Relaxed point defects in NbRe (Cmmm)

Each is one defect in a periodic cell, named by the atoms that it adds and removes. Nearby atoms may have rearranged, and its site needn't be the most stable one. Unless it was free, the lattice is the bulk crystal's, which may come from another functional.

Ru in place of one Nb atom (Nb23Re24Ru), relaxed in r2SCAN:
48
Lattice="9.5295 0 0 3.1765 0 -8.9887 0 9.0396 -4.4943" pbc="T T T"
Re 3.175 6.813 -11.255
Re 6.348 6.78 -11.245
Re 9.534 6.782 -11.241
Re 11.11 9.039 -11.218
Nb 4.753 2.236 -8.988
Nb 11.127 2.235 -8.989
Nb 7.942 2.256 -8.989
Nb 3.176 4.514 -9.001
Nb 6.354 4.527 -8.989
Nb 9.53 4.536 -8.977
Nb 4.764 6.78 -8.988
Nb 7.941 6.778 -8.989
Nb 11.119 6.787 -8.988
Re 3.174 2.226 -6.766
Re 4.77 0 -6.722
Re 7.942 0.001 -6.738
Re 6.351 2.259 -6.748
Re 9.533 2.26 -6.744
Re 1.588 4.52 -6.742
Re 4.768 4.516 -6.745
Re 7.938 4.524 -6.738
Re 3.173 6.779 -6.739
Re 6.355 6.781 -6.735
Re 9.532 6.814 -6.717
Nb 3.18 0 -4.502
Nb 6.353 0 -4.494
Nb 9.526 0 -4.487
Nb 1.587 2.253 -4.495
Nb 4.765 2.262 -4.494
Nb 7.942 2.26 -4.495
Nb 3.176 4.504 -4.506
Nb 6.352 4.512 -4.494
Nb 9.53 4.526 -4.482
Nb 1.579 6.805 -4.494
Nb 4.764 6.784 -4.494
Nb 7.953 6.804 -4.495
Re 1.595 0.001 -2.265
Re 4.764 -0.001 -2.25
Re 7.936 0 -2.267
Re 9.531 2.227 -2.228
Re 3.172 2.258 -2.242
Re 6.358 2.26 -2.238
Re 1.597 4.521 -2.248
Re 4.765 4.52 -2.247
Re 7.933 4.519 -2.247
Ru 0 0 0
Nb 3.15 0 0
Nb 6.38 0 0

Ru in place of one Re atom (Nb24Re23Ru), relaxed in r2SCAN:
48
Lattice="9.5295 0 0 3.1765 0 -8.9887 0 9.0396 -4.4943" pbc="T T T"
Re 4.766 4.516 -11.232
Re 3.156 6.758 -11.237
Re 6.373 6.757 -11.235
Re 9.53 6.781 -11.236
Re 11.142 9.038 -11.236
Nb 9.531 0 -8.983
Nb 4.766 2.252 -8.974
Nb 7.94 2.257 -8.991
Nb 11.118 2.259 -8.99
Nb 3.178 4.519 -8.99
Nb 6.351 4.521 -8.987
Nb 9.529 4.52 -8.989
Nb 4.763 6.787 -9.004
Nb 7.941 6.781 -8.987
Nb 11.119 6.782 -8.986
Ru 4.765 0 -6.742
Re 7.917 0.002 -6.741
Re 3.156 2.282 -6.743
Re 6.374 2.282 -6.741
Re 9.529 2.259 -6.741
Re 4.764 4.523 -6.745
Re 7.945 4.517 -6.741
Re 11.115 4.523 -6.738
Re 3.178 6.78 -6.741
Re 6.35 6.784 -6.742
Re 9.531 6.787 -6.741
Nb 3.174 0 -4.493
Nb 6.354 0 -4.495
Nb 9.528 0 -4.5
Nb 1.59 2.258 -4.493
Nb 4.764 2.252 -4.511
Nb 7.939 2.258 -4.491
Nb 3.176 4.52 -4.494
Nb 6.351 4.519 -4.496
Nb 9.531 4.521 -4.493
Nb 1.589 6.788 -4.478
Nb 4.763 6.782 -4.496
Nb 7.943 6.781 -4.498
Re 4.764 0 -2.252
Re 4.768 4.517 -2.25
Re 1.589 0 -2.242
Re 7.941 0 -2.247
Re 3.175 2.259 -2.248
Re 6.351 2.252 -2.247
Re 9.533 2.256 -2.247
Re 7.937 4.522 -2.248
Nb 3.179 0 -0.001
Nb 9.528 0 0
